Relaxed structures from a DFT study of a Si dangling bond (backed by three C) near the interface of SiO2 on 4H-SiC(11-20)

They can include metastable forms and reference structures, such as a clean host or a free molecule. Learned potentials proposed many of the starting structures, and made any amorphous part.

A reaction's end (C80H4O57Si106), relaxed in HSE06:
247
Lattice="10.6618 0 0 0 10.0772 0 0.455 0.5969 26.1351" pbc="T T T"
C 8.104 2.113 0.544
Si 2.8 0.15 0.634
C 2.827 2.074 0.597
C 6.415 9.518 0.622
Si 8.117 0.208 0.732
Si 4.572 5.186 0.738
C 4.55 7.074 0.669
Si 6.342 7.619 0.677
Si 1.024 2.633 0.78
Si 6.331 2.724 0.785
C 0.935 4.529 0.794
C 6.336 4.594 0.839
Si 9.922 5.351 0.805
C 10.05 7.219 0.754
C 1.078 9.512 0.761
Si 1.175 7.668 0.904
Si 5.449 0.145 2.17
Si 0.127 0.169 2.234
Si 3.697 2.664 2.195
Si 9.021 2.726 2.15
C 7.272 7.106 2.233
Si 9.047 7.77 2.245
C 3.674 9.614 2.204
C 9.015 9.656 2.242
C 5.461 2.033 2.269
C 0.119 2.053 2.271
C 3.685 4.548 2.254
C 9.028 4.618 2.284
Si 1.912 5.159 2.301
Si 7.251 5.222 2.325
Si 3.72 7.71 2.259
C 1.985 7.029 2.384
C 2.793 2.056 3.747
C 8.133 2.086 3.729
C 6.357 9.614 3.731
Si 2.801 0.165 3.755
Si 8.127 0.193 3.768
Si 1.012 2.677 3.802
Si 6.351 2.679 3.791
C 1.018 4.559 3.828
C 6.35 4.57 3.824
Si 4.579 5.197 3.791
Si 9.912 5.211 3.817
C 4.614 7.097 3.782
C 9.917 7.112 3.792
Si 1.037 7.717 3.832
Si 6.381 7.73 3.773
C 1.028 9.607 3.771
Si 0.134 0.166 5.313
Si 5.464 0.165 5.289
C 0.128 2.056 5.331
C 5.463 2.057 5.321
Si 3.685 2.681 5.297
Si 9.017 2.691 5.298
C 3.689 4.571 5.324
C 9.02 4.578 5.338
Si 1.915 5.201 5.345
Si 7.244 5.206 5.343
C 7.256 7.102 5.315
Si 3.701 7.722 5.313
Si 9.026 7.732 5.322
C 3.69 9.611 5.296
C 9.014 9.623 5.305
C 1.925 7.096 5.354
Si 2.799 0.166 6.838
Si 8.128 0.171 6.843
C 2.795 2.06 6.835
C 8.126 2.065 6.84
C 4.588 7.099 6.844
Si 6.361 7.726 6.846
C 6.352 9.614 6.833
Si 1.018 2.684 6.866
Si 6.349 2.685 6.858
C 1.024 4.573 6.876
C 6.354 4.574 6.871
Si 4.581 5.204 6.858
Si 9.912 5.208 6.866
C 9.917 7.104 6.856
Si 1.031 7.726 6.872
C 1.022 9.614 6.852
C 5.459 2.062 8.393
C 10.788 2.064 8.406
Si 3.681 2.684 8.375
Si 9.013 2.689 8.385
C 3.691 4.573 8.392
C 9.022 4.577 8.393
Si 1.918 5.206 8.406
Si 7.248 5.207 8.398
C 1.922 7.101 8.401
C 7.253 7.102 8.38
Si 3.697 7.723 8.376
Si 9.027 7.728 8.388
C 3.686 9.612 8.376
C 9.015 9.617 8.38
Si 5.461 10.245 8.376
Si 10.791 10.248 8.39
C 2.787 2.057 9.901
C 8.119 2.064 9.922
Si 1.013 2.688 9.949
Si 6.344 2.686 9.936
C 1.03 4.576 9.943
C 6.361 4.575 9.934
Si 4.586 5.203 9.925
Si 9.918 5.208 9.922
C 4.594 7.096 9.898
C 9.925 7.103 9.919
Si 1.034 7.729 9.931
Si 6.368 7.727 9.913
C 1.014 9.621 9.929
C 6.347 9.617 9.915
Si 2.792 10.242 9.915
Si 8.123 10.247 9.915
Si 3.668 2.68 11.431
C 7.283 7.104 11.439
Si 3.706 7.713 11.425
C 9.008 9.622 11.449
Si 5.443 10.252 11.449
C 5.444 2.066 11.476
C 10.772 2.08 11.508
Si 9.002 2.691 11.459
C 3.697 4.562 11.458
C 9.035 4.579 11.452
Si 1.931 5.21 11.475
Si 7.258 5.208 11.462
C 1.932 7.104 11.457
Si 9.052 7.735 11.455
C 3.679 9.603 11.451
Si 10.782 10.258 11.47
C 2.733 2.035 12.907
C 4.652 7.036 12.894
Si 6.385 7.741 12.948
C 8.083 2.048 12.989
Si 6.329 2.687 13.031
C 1.082 4.623 13.045
C 6.379 4.571 13.014
Si 4.599 5.159 13
Si 9.951 5.232 12.963
C 9.957 7.114 12.996
Si 1.076 7.745 13.007
C 0.999 9.621 13.002
C 6.305 9.631 12.98
Si 2.766 10.233 12.983
Si 8.084 10.228 12.979
Si 1.016 2.724 13.058
Si 3.569 2.597 14.427
Si 8.977 2.734 14.435
Si 3.861 7.686 14.39
C 9.036 4.614 14.47
Si 7.285 5.304 14.489
C 2.079 7.21 14.526
C 7.262 7.164 14.495
Si 9.022 7.703 14.517
C 3.714 9.527 14.479
C 8.988 9.559 14.458
Si 10.696 10.22 14.502
C 5.356 2.045 14.558
C 10.721 2.041 14.587
C 3.725 4.5 14.582
Si 1.994 5.33 14.59
Si 5.444 10.225 14.568
H 8.494 9.936 15.361
H 2.877 2.087 15.626
O 4.76 7.273 15.725
O 6.43 5.012 15.849
O 0.961 5.064 15.816
O 9.701 6.926 15.84
O 3.057 9.484 15.786
O 6.2 9.472 15.82
O 5.476 2.694 15.853
Si 10.018 5.319 15.901
O 0.561 9.467 15.85
O 8.457 2.346 15.957
O 0.335 2.44 15.973
Si 4.99 4.281 15.98
Si 6.295 7.828 15.964
Si 1.785 8.414 15.952
Si 9.689 2.817 16.93
O 9.605 4.434 17.205
O 1.664 7.628 17.346
O 4.362 4.597 17.419
O 6.933 7.504 17.424
O 9.692 2.087 18.334
Si 1.716 7.806 18.947
Si 7.153 8.125 18.916
Si 4.544 4.284 18.984
O 8.592 8.878 18.984
O 3.286 8.058 19.235
O 5.842 9.049 19.154
O 3.988 2.824 19.298
O 0.608 8.921 19.346
O 6.103 4.331 19.371
O 3.722 10.449 19.629
O 1.386 6.484 19.83
Si 9.32 2.131 19.901
O 3.729 5.336 19.87
Si 4.396 9.032 19.867
Si 9.82 9.221 20.003
O 7.772 2.48 20.134
O 7.19 7.08 20.138
Si 3.305 1.754 20.261
O 1.716 1.995 20.273
O 9.677 0.677 20.449
Si 6.874 3.707 20.649
O 10.175 3.214 20.733
Si 2.458 5.717 20.782
Si 0.993 2.993 21.316
O 7.732 4.878 21.334
O 1.748 4.414 21.395
O 9.726 8.434 21.401
O 4.583 8.661 21.426
Si 7.171 6.364 21.586
O 3.732 1.791 21.815
O 5.824 3.238 21.759
O 3.017 6.619 22.01
O 5.655 6.378 22.163
Si 4.401 7.376 22.389
Si 5.011 2.216 22.683
O 8.108 7.02 22.724
O 1.014 2.326 22.799
Si 8.989 8.366 22.828
O 5.91 0.937 23.017
O 7.994 9.588 23.156
O 4.391 7.885 23.918
Si 7.2 0.669 23.951
O 8.089 2.026 23.964
O 4.539 2.917 24.046
O 10.129 8.283 23.98
O 10.044 3.775 24.08
Si 0.862 3.141 24.183
O 2.227 4.025 24.367
O 7.597 4.556 24.467
Si 8.651 3.304 24.779
Si 3.643 3.666 25.14
Si 3.957 8.343 25.392
Si 10.302 8.975 25.423
O 6.485 10.473 25.407
Si 7.77 5.786 25.535
O 7.448 7.405 25.488
O 3.871 9.98 25.5
O 9.149 10.107 25.549
O 0.769 2.45 25.648
O 4.32 5.09 25.556
O 0.965 9.949 25.555
O 9.378 5.642 25.709
O 2.471 7.74 25.722
H 6.015 2.886 25.754
H 1.914 5.525 26.059

A reaction's end (C80H4O57Si106), relaxed in HSE06:
247
Lattice="10.6618 0 0 0 10.0772 0 0.455 0.5969 26.1351" pbc="T T T"
C 8.075 2.072 0.534
Si 6.098 2.188 0.483
Si 2.794 0.155 0.635
C 2.818 2.073 0.604
C 6.421 9.511 0.613
Si 8.141 0.185 0.72
Si 4.543 5.21 0.736
C 4.545 7.092 0.668
Si 6.346 7.62 0.685
Si 1.018 2.635 0.786
C 0.937 4.529 0.799
Si 9.929 5.351 0.809
C 10.055 7.218 0.758
C 1.075 9.512 0.763
C 6.338 4.744 0.861
Si 1.178 7.669 0.908
H 6.437 3.735 1.276
Si 8.98 2.716 2.135
Si 5.428 0.124 2.19
Si 0.126 0.179 2.234
Si 3.699 2.655 2.195
C 3.661 9.606 2.207
C 9.02 9.66 2.244
C 5.453 2.009 2.272
C 0.102 2.061 2.272
C 3.688 4.546 2.255
C 9.017 4.621 2.279
Si 1.912 5.155 2.305
C 7.285 7.153 2.253
Si 3.714 7.71 2.262
Si 9.061 7.783 2.252
Si 7.275 5.3 2.361
C 1.985 7.025 2.388
C 2.785 2.06 3.749
C 8.129 2.086 3.73
C 6.355 9.62 3.741
Si 2.795 0.169 3.759
Si 8.125 0.197 3.768
Si 1.003 2.678 3.801
Si 6.352 2.675 3.771
C 1.015 4.559 3.83
C 6.352 4.576 3.815
Si 4.58 5.201 3.791
Si 9.912 5.209 3.816
C 4.616 7.101 3.783
C 9.919 7.112 3.795
Si 1.038 7.719 3.835
Si 6.38 7.744 3.788
C 1.025 9.609 3.772
Si 0.13 0.168 5.314
Si 5.46 0.177 5.294
C 0.123 2.058 5.332
C 5.462 2.068 5.317
Si 3.682 2.684 5.295
Si 9.013 2.692 5.297
C 3.688 4.575 5.322
C 9.018 4.58 5.338
Si 1.914 5.203 5.346
Si 7.242 5.205 5.346
C 7.255 7.103 5.321
Si 3.701 7.725 5.315
Si 9.025 7.733 5.324
C 3.688 9.615 5.298
C 9.011 9.624 5.305
C 1.925 7.099 5.356
Si 2.797 0.169 6.84
Si 8.126 0.174 6.844
C 2.793 2.063 6.836
C 8.123 2.067 6.84
C 4.587 7.101 6.846
C 6.35 9.618 6.835
Si 1.016 2.686 6.866
Si 6.346 2.688 6.857
C 1.023 4.575 6.876
C 6.352 4.577 6.872
Si 4.579 5.207 6.858
Si 9.911 5.21 6.866
C 9.916 7.106 6.858
Si 1.03 7.728 6.874
Si 6.36 7.729 6.85
C 1.02 9.617 6.853
C 5.456 2.064 8.394
C 10.786 2.066 8.407
Si 3.679 2.686 8.376
Si 9.011 2.691 8.385
C 3.69 4.575 8.392
C 9.021 4.579 8.394
Si 1.916 5.208 8.406
Si 7.246 5.21 8.399
C 1.921 7.104 8.402
C 7.252 7.105 8.383
Si 3.696 7.726 8.378
Si 9.026 7.731 8.389
C 3.684 9.614 8.377
C 9.013 9.62 8.38
Si 5.459 10.248 8.378
Si 10.789 10.25 8.391
C 2.785 2.059 9.902
C 8.117 2.067 9.923
Si 6.342 2.688 9.936
C 1.029 4.578 9.943
C 6.36 4.577 9.934
Si 4.585 5.205 9.926
Si 9.917 5.21 9.922
C 4.593 7.099 9.899
C 9.924 7.105 9.92
Si 1.032 7.731 9.932
Si 6.366 7.729 9.915
C 1.012 9.623 9.93
C 6.345 9.619 9.916
Si 2.79 10.244 9.916
Si 8.121 10.249 9.916
Si 1.012 2.69 9.95
Si 3.666 2.681 11.431
C 7.282 7.106 11.44
Si 3.705 7.715 11.426
C 9.006 9.624 11.449
C 5.442 2.068 11.477
C 10.77 2.082 11.509
Si 9.001 2.693 11.46
C 3.696 4.564 11.459
C 9.034 4.581 11.453
Si 1.93 5.211 11.476
Si 7.257 5.209 11.463
C 1.931 7.105 11.458
Si 9.051 7.737 11.456
C 3.677 9.605 11.451
Si 5.441 10.254 11.451
Si 10.781 10.26 11.47
C 2.732 2.037 12.908
C 4.652 7.038 12.894
Si 6.384 7.742 12.949
C 8.082 2.049 12.99
Si 6.328 2.689 13.032
C 1.08 4.624 13.045
C 6.378 4.572 13.014
Si 4.598 5.161 13.001
Si 9.95 5.234 12.964
C 9.955 7.116 12.997
Si 1.075 7.747 13.007
C 0.998 9.623 13.003
C 6.304 9.632 12.981
Si 2.764 10.234 12.984
Si 8.083 10.229 12.98
Si 1.015 2.726 13.059
Si 3.568 2.599 14.428
Si 8.976 2.735 14.436
Si 3.86 7.687 14.39
C 9.035 4.615 14.471
Si 7.284 5.305 14.49
C 2.078 7.211 14.525
C 7.261 7.165 14.495
Si 9.021 7.705 14.518
C 3.713 9.528 14.479
C 8.987 9.56 14.459
Si 10.695 10.221 14.503
C 5.355 2.046 14.558
C 10.721 2.042 14.587
C 3.724 4.501 14.582
Si 1.993 5.331 14.59
Si 5.443 10.226 14.569
H 8.493 9.937 15.362
H 2.877 2.088 15.627
O 4.759 7.274 15.725
O 6.429 5.013 15.85
O 0.96 5.066 15.816
O 9.699 6.927 15.841
O 3.056 9.485 15.785
O 6.199 9.472 15.821
O 5.474 2.696 15.853
Si 10.017 5.32 15.902
O 0.56 9.466 15.851
O 8.458 2.346 15.96
O 0.336 2.442 15.973
Si 4.989 4.282 15.981
Si 6.293 7.828 15.965
Si 1.785 8.414 15.951
Si 9.691 2.817 16.932
O 9.606 4.434 17.206
O 1.669 7.622 17.342
O 4.362 4.598 17.421
O 6.931 7.503 17.424
O 9.7 2.086 18.336
Si 1.725 7.801 18.942
Si 7.156 8.123 18.917
Si 4.544 4.277 18.985
O 8.599 8.869 18.98
O 3.297 8.05 19.226
O 5.849 9.052 19.156
O 3.987 2.817 19.292
O 0.618 8.92 19.336
O 6.104 4.321 19.37
O 3.716 10.442 19.624
O 1.394 6.482 19.829
Si 9.325 2.124 19.902
O 3.732 5.327 19.877
Si 4.4 9.03 19.863
Si 9.831 9.212 19.996
O 7.776 2.472 20.131
O 7.191 7.077 20.14
Si 3.304 1.749 20.258
O 1.715 1.994 20.275
O 9.68 0.666 20.446
Si 6.876 3.697 20.648
O 10.174 3.206 20.739
Si 2.461 5.714 20.785
Si 0.994 2.99 21.322
O 7.729 4.872 21.333
O 1.744 4.415 21.399
O 9.746 8.414 21.389
O 4.584 8.658 21.422
Si 7.174 6.359 21.587
O 3.733 1.785 21.809
O 5.83 3.224 21.758
O 3.021 6.616 22.012
O 5.661 6.381 22.171
Si 4.403 7.377 22.39
Si 5.012 2.205 22.681
O 8.121 7.009 22.723
O 1.016 2.326 22.805
Si 9.007 8.352 22.814
O 5.902 0.914 23.002
O 8.014 9.581 23.119
Si 7.198 0.639 23.924
O 4.389 7.894 23.916
O 8.07 2.005 23.964
O 4.539 2.912 24.038
O 10.144 8.267 23.971
O 10.029 3.746 24.093
Si 0.859 3.135 24.193
O 2.23 4.011 24.384
O 7.594 4.549 24.491
Si 8.633 3.276 24.797
Si 3.66 3.653 25.148
Si 3.957 8.36 25.388
Si 10.314 8.957 25.415
O 6.489 10.358 25.367
Si 7.798 5.791 25.527
O 7.459 7.407 25.498
O 3.862 9.994 25.494
O 9.148 10.072 25.539
O 4.32 5.093 25.556
O 0.966 9.946 25.556
O 0.764 2.444 25.659
O 9.4 5.643 25.699
O 2.475 7.745 25.725
H 1.915 5.522 26.062
